Relaxed crystal structures

AgScS2 (P3m1), relaxed in r2SCAN:
{"group": "P3m1", "cell": {"a": 3.781, "c": 6.746}, "sites": [["Sc", "1a", 0, 0, 0], ["S", "1b", "1/3", "2/3", 0.1967], ["Ag", "1b", "1/3", "2/3", 0.5563], ["S", "1c", "2/3", "1/3", 0.7817]]}

YAg3Sc2S6 (P31m), relaxed in r2SCAN:
{"group": "P31m", "cell": {"a": 6.685, "c": 6.707}, "sites": [["Y", "1a", 0, 0, 0], ["Sc", "2b", "1/3", "2/3", -0.0002], ["S", "3c", 0.3516, 0, 0.2], ["Ag", "3c", 0.278, 0, 0.5562], ["S", "3c", 0.6497, 0, 0.7759]]}

Li2AgSc3S6 (P31m), relaxed in r2SCAN:
{"group": "P31m", "cell": {"a": 6.506, "c": 6.563}, "sites": [["Sc", "3c", 0.3357, 0, 0], ["S", "1a", 0, 0, 0.1946], ["S", "2b", "1/3", "2/3", 0.2062], ["Ag", "1a", 0, 0, 0.564], ["Li", "2b", "1/3", "2/3", 0.573], ["S", "3c", 0.6583, 0, 0.768]]}

Ag2ScS2Cl (P-3m1), relaxed in r2SCAN:
{"group": "P-3m1", "cell": {"a": 3.761, "c": 10.936}, "sites": [["Sc", "1a", 0, 0, 0], ["S", "2d", "1/3", "2/3", 0.1266], ["Ag", "2d", "1/3", "2/3", 0.3437], ["Cl", "1b", 0, 0, 0.5]]}

LuAg3Sc2S6 (P31m), relaxed in r2SCAN:
{"group": "P31m", "cell": {"a": 6.624, "c": 6.753}, "sites": [["Lu", "1a", 0, 0, 0], ["Sc", "2b", "1/3", "2/3", 0.0077], ["S", "3c", 0.343, 0, 0.2046], ["Ag", "3c", 0.2803, 0, 0.5596], ["S", "3c", 0.6527, 0, 0.7843]]}

LaAg4Sc3S8 (P3m1), relaxed in r2SCAN:
{"group": "P3m1", "cell": {"a": 7.846, "c": 6.626}, "sites": [["La", "1a", 0, 0, 0], ["Sc", "3d", 0.4987, 0.5013, -0.0237], ["S", "3d", 0.1841, 0.8159, 0.1859], ["S", "1c", "2/3", "1/3", 0.1637], ["Ag", "3d", 0.1609, 0.8391, 0.5532], ["Ag", "1c", "2/3", "1/3", 0.529], ["S", "3d", 0.8261, 0.1739, 0.7517], ["S", "1b", "1/3", "2/3", 0.7561]]}

YAg4Sc3S8 (P3m1), relaxed in r2SCAN:
{"group": "P3m1", "cell": {"a": 7.691, "c": 6.722}, "sites": [["Y", "1a", 0, 0, 0], ["Sc", "3d", 0.4991, 0.5009, -0.0021], ["S", "3d", 0.1745, 0.8255, 0.2004], ["S", "1c", "2/3", "1/3", 0.1879], ["Ag", "3d", 0.1642, 0.8358, 0.5631], ["Ag", "1c", "2/3", "1/3", 0.5468], ["S", "3d", 0.8285, 0.1715, 0.7744], ["S", "1b", "1/3", "2/3", 0.7794]]}

LuAg4Sc3S8 (P3m1), relaxed in r2SCAN:
{"group": "P3m1", "cell": {"a": 7.635, "c": 6.747}, "sites": [["Lu", "1a", 0, 0, 0], ["Sc", "3d", 0.4994, 0.5006, 0.0006], ["S", "3d", 0.1713, 0.8287, 0.2009], ["S", "1c", "2/3", "1/3", 0.1927], ["Ag", "3d", 0.1653, 0.8347, 0.5616], ["Ag", "1c", "2/3", "1/3", 0.5508], ["S", "3d", 0.8302, 0.1698, 0.7787], ["S", "1b", "1/3", "2/3", 0.7825]]}

LuAg4Sc3S8 (R3m), relaxed in r2SCAN:
{"group": "R3m", "cell": {"a": 7.556, "c": 20.665}, "sites": [["Lu", "3a", 0, 0, 0], ["Sc", "9b", 0.5004, 0.4996, -0.002], ["S", "9b", 0.1723, 0.8277, 0.0644], ["S", "3a", 0, 0, 0.7296], ["Ag", "9b", 0.1645, 0.8355, 0.1817], ["Ag", "3a", 0, 0, 0.8475], ["S", "9b", 0.8313, 0.1687, 0.9243], ["S", "3a", 0, 0, 0.2584]]}

LuAg4Sc3S8 (Pm), relaxed in r2SCAN:
{"group": "Pm", "cell": {"a": 12.894, "b": 3.847, "c": 6.592, "beta": 89.95}, "sites": [["Lu", "1a", 0.135, 0, 0.03], ["Sc", "1b", 0.8568, 0.5, 1.0103], ["Sc", "1b", 0.3645, 0.5, 0.5282], ["Sc", "1a", 0.6353, 0, 0.5107], ["S", "1a", 0.955, 0, 0.8178], ["S", "1b", 0.0287, 0.5, 0.2264], ["S", "1b", 0.5365, 0.5, 0.3202], ["S", "1a", 0.4624, 0, 0.7208], ["S", "1a", 0.2758, 0, 0.3334], ["S", "1b", 0.7231, 0.5, 0.7083], ["S", "1b", 0.2259, 0.5, 0.8185], ["S", "1a", 0.7682, 0, 0.2069], ["Ag", "1a", 0.9141, 0, 0.451], ["Ag", "1b", 0.0735, 0.5, 0.5917], ["Ag", "1b", 0.5774, 0.5, 0.9531], ["Ag", "1a", 0.4194, 0, 0.0856]]}
